Tetragonal BaGeF4 from first principles

This crystal was modelled from BaPbF4 (P4/mmm; itself a constructed crystal) by replacing Pb by Ge.

PBEsol: plane-wave DFT (VASP), gave the structure
HSE06: hybrid DFT (VASP), at the PBEsol geometry
SevenNet-l3i5: machine-learned potential, relaxed for itself
r2SCAN: meta-GGA DFT (GPAW), relaxed for itself

Computing times, on virtual CPUs of a shared Intel Xeon server
Method | k-points | One run
PBEsol (VASP) | 6×6×4 | not given
r2SCAN (GPAW) | 6×6×4 | 1.7 min on 2 CPUs
MS1 (VASP) | 6×6×4 | not given
N12-SX (VASP) | 3×3×2 | not given
HSE06 (VASP) | 4×4×3 | not given
RPA@r2SCAN (VASP) | n/a | not given
HSE06+BSE (VASP) | 5×5×4 | not given
SevenNet-l3i5 | n/a | under 1 s on 1 CPU
One run is the wall time to compute the 6-atom cell from scratch, at fixed geometry with those k-points, plus any analysis of its bands, orbitals and charges, which differs between methods. Semilocal runs correct the energies, forces and stresses of HSE06 (VASP) for a coarse k-mesh, and a single run's time leaves them out. The time of a method with +BSE in its name includes its semilocal bands and screening, but not the run whose gap it borrows. The RPA's time for a cell covers about twenty starts of its program, on the primitive cell and several k-meshes, which count as one run.

A machine-learned potential finds that this structure, once disturbed, distorts and gains at least 109 meV per atom. The HSE06 k-mesh is coarse, which can put its gap about 0.05 eV off.

Property | PBEsol | HSE06 | SevenNet-l3i5 | r2SCAN
Band gap (eV) | 3.08 | 4.42 | n/a | 3.42
Formation energy (eV/atom) | −2.877 | n/a | −2.906 | −2.971
Volume per atom (Å³) | 16.18 | n/a | 17.05 | 16.57
Harmonic-mean electron mass (m_e) | 0.561 | 0.561 | n/a | 0.568
Harmonic-mean hole mass (m_e) | 2.38 | 2.11 | n/a | 2.21
Long-wavelength refractive index | 1.76 | n/a | n/a | n/a
Highest TO phonon at Γ (cm⁻¹) | 355 | n/a | 342 | n/a

In PBEsol the gap is indirect; the valence edge is mainly F p and Ge s; the conduction edge is mainly Ge p. Excitons were added by the Bethe-Salpeter equation (HSE06+BSE, in VASP), on PBEsol bands moved rigidly to the gap of HSE06. The equation's k-mesh and limited bands can put its refractive index 5% off, or 10% near the absorption edge. HSE06's gap is often 1 to 3 eV too narrow in a wide-gap crystal, and about 1 eV in a thin film, which puts the excitons too low by as much, and an index up to 15% too high. In HSE06+BSE, the mean refractive index at 589 nm is 1.93.

At 0 K, PBEsol finds it unstable against strain. The RPA's numerical error is about 5 meV per atom in a crystal with a clear gap and 15 in one without, or at times three times that, so it doesn't resolve smaller differences. In RPA@r2SCAN (VASP), at the PBEsol geometry and so with some strain energy, this crystal's formation energy from the elements is −2.894 eV/atom.

The crystal is tetragonal (P4/mmm). Its primitive cell in fractional coordinates:
a, b, c = 4.069, 4.069, 5.863 Å; α, β, γ = 90°, 90°, 90°
F 0 0.5 0.2762
F 0 0.5 0.7238
F 0.5 0 0.2762
F 0.5 0 0.7238
Ba 0 0 0
Ge 0.5 0.5 0.5

Ba has 8 F at 2.60 Å; Ge has 8 F at 2.42 Å.